Relaxed structures: Pmmn Cu3Ge(001) on Fm-3m TiN(100)

3 cells of Cu3Ge(001) on 7 of TiN(100), with [1-10] along [01-3]; the film is strained by +0.6% and −4.3% in the plane and +2.4% along its normal. The learned potential PET-MAD placed the film on the substrate, for up to three pairs of terminations. DFT then relaxed up to 6 Å on each side of the interface, with the rest of the substrate held and the rest of the film rigid, and the same atoms of each slab alone.

The strained slab of Pmmn Cu3Ge(001) alone (54 Cu and 18 Ge atoms), relaxed in r2SCAN+rVV10:
72
Lattice="2.9929 5.9858 0 -8.9787 2.9929 0 0 0 25.6" pbc="T T F"
Cu -3.741 2.232 6.863
Cu 0.249 3.229 6.863
Cu -8.224 3.735 6.864
Cu -4.233 4.734 6.864
Cu -0.243 5.731 6.863
Cu -4.739 7.22 6.863
Ge -5.982 2.984 7.244
Ge -1.992 3.981 7.247
Ge 1.999 4.979 7.244
Cu -1.493 1.486 7.453
Cu -6.481 5.478 7.451
Cu -2.491 6.477 7.453
Ge 0.504 1.986 9.04
Ge -4.484 5.977 9.04
Ge -0.494 6.975 9.04
Cu -3.985 3.482 9.062
Cu 0.006 4.481 9.062
Cu -4.982 8.471 9.062
Cu -1.732 2.743 9.753
Cu -6.238 4.223 9.752
Cu -2.247 5.22 9.753
Cu 1.744 6.219 9.754
Cu -6.72 6.734 9.754
Cu -2.729 7.731 9.755
Cu -3.739 2.239 11.274
Cu 0.251 3.236 11.274
Cu -8.218 3.73 11.274
Cu -4.228 4.728 11.273
Cu -0.237 5.725 11.274
Cu -4.738 7.226 11.274
Ge -5.978 2.985 12.021
Ge -1.987 3.982 12.021
Ge 2.003 4.98 12.021
Cu -1.49 1.488 12.056
Cu -6.478 5.478 12.056
Cu -2.488 6.476 12.056
Ge 0.506 1.986 13.586
Cu -3.983 3.483 13.552
Cu 0.007 4.481 13.552
Ge -4.482 5.977 13.586
Ge -0.492 6.975 13.586
Cu -4.981 8.471 13.552
Cu -1.734 2.734 14.308
Cu -6.236 4.23 14.308
Cu -2.245 5.227 14.308
Cu 1.745 6.225 14.308
Cu -6.723 6.724 14.308
Cu -2.732 7.722 14.308
Cu -3.743 2.228 15.845
Cu 0.248 3.226 15.845
Cu -8.222 3.739 15.845
Cu -4.231 4.737 15.845
Cu -0.241 5.734 15.845
Cu -4.74 7.216 15.845
Cu -1.494 1.486 16.515
Ge -5.981 2.983 16.522
Ge -1.991 3.981 16.522
Ge 2 4.979 16.522
Cu -6.482 5.477 16.515
Cu -2.491 6.474 16.515
Cu -3.987 3.483 18.128
Cu 0.004 4.481 18.128
Cu -4.985 8.471 18.128
Ge 0.502 1.986 18.308
Ge -4.487 5.977 18.308
Ge -0.496 6.974 18.308
Cu -1.74 2.734 18.712
Cu -6.237 4.227 18.712
Cu -2.246 5.225 18.712
Cu 1.745 6.222 18.712
Cu -6.728 6.724 18.712
Cu -2.737 7.722 18.712

The interface (54 Cu, 18 Ge, 42 N and 42 Ti atoms), relaxed in r2SCAN+rVV10:
156
Lattice="2.9929 5.9858 0 -8.9787 2.9929 0 0 0 38.4" pbc="T T F"
N -8.977 2.993 6.677
N -5.984 2.993 6.677
N -2.991 2.993 6.677
N 0.001 2.993 6.677
N -5.984 5.985 6.677
N -2.991 5.985 6.677
N 0.001 5.985 6.677
Ti -1.496 1.494 6.859
Ti -7.482 4.487 6.859
Ti -4.489 4.487 6.859
Ti -1.496 4.487 6.859
Ti 1.497 4.487 6.859
Ti -4.489 7.48 6.859
Ti -1.496 7.48 6.859
N -1.497 1.495 8.84
N -7.482 4.488 8.84
N -4.49 4.488 8.84
N -1.497 4.488 8.84
N 1.496 4.488 8.84
N -4.49 7.481 8.84
N -1.497 7.481 8.84
Ti -5.988 2.991 8.86
Ti -2.995 2.991 8.86
Ti -0.002 2.991 8.86
Ti -5.988 5.984 8.86
Ti -2.995 5.984 8.86
Ti -0.002 5.984 8.86
Ti 2.991 5.984 8.86
Ti -1.499 1.496 10.94
Ti -7.485 4.489 10.94
Ti -4.492 4.489 10.94
Ti -1.499 4.489 10.94
Ti 1.494 4.489 10.94
Ti -4.492 7.482 10.94
Ti -1.499 7.482 10.94
N -5.986 2.992 10.97
N -2.993 2.992 10.97
N 0 2.992 10.97
N -5.986 5.984 10.97
N -2.993 5.985 10.97
N 0 5.984 10.97
N 2.992 5.984 10.97
N -4.489 1.496 13.035
N -4.492 4.488 13.035
N -1.496 4.49 13.041
N -4.493 7.481 13.041
N -1.497 1.494 13.061
Ti -8.976 2.995 13.094
Ti -5.991 2.993 13.074
Ti -2.991 2.993 13.073
Ti -0.006 2.99 13.095
N -7.486 4.491 13.06
N 1.495 4.489 13.065
Ti -5.991 5.986 13.084
Ti -2.995 5.985 13.073
Ti 0.003 5.984 13.084
Ti -4.489 1.498 15.139
Ti -4.493 4.487 15.139
N -0.005 0.003 15.23
Ti -1.495 1.493 15.188
N -5.989 2.994 15.183
N -2.993 2.991 15.182
N 0.002 2.99 15.231
Ti -7.487 4.493 15.187
Ti -1.497 4.473 15.156
Ti 1.495 4.489 15.192
N -5.986 5.988 15.204
N -2.994 5.986 15.187
N -0.003 5.984 15.205
Ti -4.492 7.498 15.156
Ti -5.954 2.985 17.246
Ti -3.028 3.001 17.245
N -4.485 4.49 17.227
N -1.492 4.495 17.217
Ti -5.904 5.972 17.246
Ti -2.995 5.985 17.222
Ti -0.085 6 17.246
N -4.497 7.476 17.218
N -1.504 7.482 17.227
N -1.514 1.48 17.329
Ti -8.942 3 17.29
Ti -0.039 2.986 17.291
N -7.468 4.506 17.328
N 1.495 4.49 17.315
Cu -1.861 1.173 19.409
Cu -7.121 4.823 19.411
Ge 1.495 4.492 19.492
Ge -6.485 2.381 19.808
Ge -2.496 3.617 19.806
Cu -2.994 5.991 19.923
Cu -0.211 2.833 20.342
Cu -8.771 3.162 20.341
Cu -0.643 5.334 20.269
Cu -5.345 6.647 20.272
Cu -4.163 1.769 20.361
Cu -4.817 4.228 20.363
Cu -2.195 2.224 21.848
Cu -6.788 3.774 21.849
Cu 1.243 5.743 21.867
Cu -7.234 6.241 21.869
Cu -2.744 4.714 22.017
Cu -3.247 7.269 22.016
Ge -0.003 1.503 22.62
Ge -5.014 5.5 22.646
Ge -0.977 6.484 22.645
Cu -4.492 2.998 22.662
Cu -0.469 4.005 22.672
Cu -5.522 7.979 22.672
Cu -1.989 1.01 24.19
Ge -6.493 2.507 24.234
Ge -2.491 3.49 24.234
Ge 1.494 4.495 24.237
Cu -6.995 4.987 24.19
Cu -2.995 5.992 24.218
Cu -4.248 1.757 24.997
Cu -0.258 2.755 24.997
Cu -8.726 3.242 24.997
Cu -4.735 4.24 24.997
Cu -0.745 5.238 24.997
Cu -5.246 6.745 24.997
Cu -2.24 2.246 26.477
Cu -6.742 3.753 26.477
Cu -2.752 4.75 26.477
Cu 1.239 5.748 26.477
Cu -7.229 6.237 26.477
Cu -3.238 7.234 26.477
Ge -0.001 1.502 27.207
Ge -4.989 5.493 27.207
Ge -0.998 6.491 27.207
Cu -4.491 2.999 27.281
Cu -0.5 3.997 27.281
Cu -5.489 7.987 27.281
Cu -2.001 1.006 28.743
Cu -6.989 4.997 28.743
Cu -2.998 5.994 28.743
Ge -6.487 2.501 28.777
Ge -2.497 3.498 28.777
Ge 1.494 4.496 28.777
Cu -4.245 1.736 29.516
Cu -0.255 2.733 29.516
Cu -8.733 3.261 29.514
Cu -4.742 4.259 29.514
Cu -0.752 5.257 29.514
Cu -5.243 6.724 29.516
Cu -2.238 2.236 31.031
Cu -6.748 3.761 31.027
Cu -2.758 4.759 31.027
Cu 1.233 5.756 31.027
Cu -7.226 6.226 31.031
Cu -3.235 7.224 31.031
Cu -4.493 2.997 31.696
Cu -0.502 3.995 31.696
Cu -5.491 7.986 31.696
Ge -0.003 1.501 31.796
Ge -4.992 5.491 31.796
Ge -1.001 6.489 31.796

The strained slab of Pmmn Cu3Ge(001) alone (54 Cu and 18 Ge atoms), relaxed in r2SCAN+rVV10:
72
Lattice="2.9929 5.9858 0 -8.9787 2.9929 0 0 0 25.6" pbc="T T F"
Ge -6.49 2.503 6.676
Ge -2.5 3.501 6.676
Ge 1.491 4.499 6.676
Cu -2.001 1.007 6.776
Cu -6.989 4.997 6.776
Cu -2.999 5.995 6.776
Cu -4.259 1.771 7.439
Cu -0.268 2.769 7.44
Cu -8.722 3.236 7.439
Cu -4.731 4.233 7.438
Cu -0.741 5.231 7.438
Cu -5.256 6.759 7.438
Cu -2.25 2.265 8.96
Cu -6.74 3.74 8.959
Cu -2.75 4.737 8.959
Cu 1.24 5.735 8.959
Cu -7.237 6.256 8.959
Cu -3.247 7.253 8.96
Ge -0.005 1.506 9.718
Cu -4.495 3.003 9.745
Cu -0.504 4 9.745
Ge -4.994 5.497 9.718
Ge -1.003 6.494 9.718
Cu -5.493 7.991 9.745
Cu -2 1.007 11.245
Cu -6.988 4.998 11.245
Cu -2.998 5.995 11.245
Ge -6.49 2.504 11.308
Ge -2.499 3.501 11.308
Ge 1.491 4.499 11.308
Cu -4.251 1.761 12.06
Cu -0.26 2.759 12.06
Cu -8.728 3.246 12.06
Cu -4.738 4.244 12.06
Cu -0.747 5.242 12.06
Cu -5.249 6.749 12.06
Cu -2.243 2.25 13.54
Cu -6.745 3.757 13.541
Cu -2.754 4.754 13.541
Cu 1.236 5.752 13.541
Cu -7.231 6.24 13.54
Cu -3.241 7.238 13.54
Ge -0.003 1.506 14.27
Cu -4.493 3.003 14.344
Cu -0.503 4 14.344
Ge -4.992 5.497 14.27
Ge -1.001 6.495 14.27
Cu -5.491 7.991 14.344
Cu -2.003 1.01 15.806
Ge -6.49 2.504 15.84
Ge -2.499 3.502 15.84
Ge 1.491 4.5 15.84
Cu -6.991 5 15.806
Cu -3.001 5.998 15.806
Cu -4.248 1.74 16.579
Cu -0.257 2.737 16.579
Cu -8.735 3.265 16.577
Cu -4.745 4.263 16.577
Cu -0.754 5.261 16.577
Cu -5.245 6.728 16.579
Cu -2.24 2.24 18.094
Cu -6.751 3.765 18.09
Cu -2.76 4.763 18.09
Cu 1.23 5.76 18.09
Cu -7.228 6.23 18.094
Cu -3.238 7.228 18.094
Cu -4.495 3.001 18.759
Cu -0.505 3.999 18.759
Cu -5.493 7.989 18.759
Ge -0.006 1.505 18.859
Ge -4.994 5.495 18.859
Ge -1.004 6.493 18.859
